Relaxed structures: InAs/In0.25Al0.75As0.75Sb0.25 on InAs0.625P0.375(001)

Each layer is strained to the substrate's lattice, and an alloy is one quasirandom cell.

Bulk In0.25Al0.75As0.75Sb0.25, strained in its (001) plane (12 Al, 12 As, 4 In and 4 Sb atoms), relaxed in r2SCAN+rVV10:
32
Lattice="8.5008 0 0 0 8.5008 0 0 0 11.5105" pbc="T T T"
Al 4.347 0.032 0.645
Al 8.398 0.037 0.692
Al 4.276 4.224 0.734
Al 8.475 4.228 0.77
Sb 2.163 0.008 2.111
As 6.329 0.011 2.11
As 2.146 4.243 2.081
As 6.354 4.239 2.092
Al 6.27 2.155 3.439
Al 6.274 6.342 3.449
Al 2.238 2.24 3.534
Al 2.233 6.261 3.548
Sb 8.474 2.075 4.894
As 4.285 2.257 4.911
As 4.287 6.235 4.954
Sb 8.47 6.419 4.956
In 4.326 0.019 6.342
Al 8.379 0.031 6.523
Al 4.28 4.213 6.454
In 8.495 4.213 6.622
Sb 2.067 0.085 7.966
As 6.41 0.104 7.978
As 2.269 4.148 7.969
As 6.243 4.149 7.965
Al 6.356 2.155 9.407
In 6.361 6.355 9.397
Al 2.153 2.22 9.507
In 2.145 6.285 9.503
As 4.288 2.149 10.824
As 8.47 2.175 10.818
As 8.466 6.347 10.984
As 4.29 6.358 10.99

A superlattice of the two layers (20 Al, 41 As, 28 In and 7 Sb atoms), relaxed in r2SCAN:
96
Lattice="8.5008 0 0 0 8.5008 0 0 0 35.7849" pbc="T T T"
In 4.25 8.494 0.628
In 4.284 4.263 0.668
In 0.011 8.493 0.822
In 8.474 4.263 0.871
As 2.182 4.257 2.281
As 6.321 4.258 2.337
As 2.184 8.497 2.28
As 6.328 8.497 2.273
In 2.159 2.128 3.829
In 6.347 2.11 3.846
In 2.159 6.376 3.839
In 6.347 6.394 3.856
As 0.006 2.122 5.356
As 4.248 2.122 5.42
As 0.006 6.381 5.363
As 4.248 6.381 5.427
In 0.003 0.002 6.922
In 0.001 4.25 6.917
In 4.249 0.002 6.966
In 4.252 4.25 6.959
As 2.115 0 8.49
As 6.387 0 8.492
As 2.116 4.25 8.488
As 6.388 4.25 8.49
In 2.123 2.123 10.036
In 6.378 2.125 10.042
In 2.122 6.378 10.037
In 6.379 6.375 10.043
As 0.004 2.119 11.586
As 4.246 2.121 11.589
As 0.004 6.38 11.589
As 4.246 6.378 11.591
In 8.499 0.001 13.141
In 0.017 4.248 13.121
In 4.233 4.248 13.137
In 4.25 0.001 13.151
As 6.385 4.246 14.643
As 2.117 0.001 14.699
As 6.381 0.001 14.697
As 2.114 4.246 14.705
In 6.389 2.152 16.217
In 6.39 6.345 16.206
In 2.106 6.379 16.249
In 2.107 2.118 16.259
As 4.267 2.145 17.776
As 8.477 2.131 17.84
As 4.268 6.352 17.756
As 8.476 6.366 17.824
Al 4.346 8.489 19.02
Al 4.248 4.258 19.104
Al 8.39 8.492 19.139
Al 8.491 4.257 19.163
As 2.147 4.264 20.49
As 6.342 4.261 20.461
Sb 2.177 8.483 20.518
As 6.307 8.485 20.52
Al 6.261 2.16 21.812
Al 2.243 2.237 21.917
Al 6.264 6.332 21.866
Al 2.237 6.259 21.977
Sb 8.47 2.074 23.273
As 4.286 2.26 23.304
As 4.287 6.23 23.379
Sb 8.465 6.416 23.367
In 4.324 0.025 24.751
Al 8.375 0.037 24.92
Al 4.278 4.206 24.865
In 8.494 4.202 25.023
Sb 2.06 0.088 26.376
As 6.413 0.107 26.386
As 2.267 4.145 26.378
As 6.243 4.146 26.373
Al 6.357 2.155 27.816
In 6.362 6.355 27.809
Al 2.153 2.223 27.92
In 2.146 6.284 27.918
As 4.291 2.147 29.234
As 8.467 2.184 29.226
As 8.464 6.338 29.404
As 4.294 6.362 29.413
Al 4.346 0.041 30.584
Al 8.398 0.044 30.596
Al 4.287 4.218 30.662
Al 8.469 4.221 30.716
Sb 2.14 0.025 32.031
As 6.35 0.027 32.027
As 2.164 4.229 32.005
As 6.344 4.229 32.059
Al 6.282 2.129 33.415
Al 2.232 6.264 33.439
Al 6.283 6.377 33.372
Al 2.234 2.241 33.486
As 4.275 6.361 34.826
As 4.276 2.146 34.863
Sb 8.491 2.151 34.888
Sb 8.491 6.354 34.854
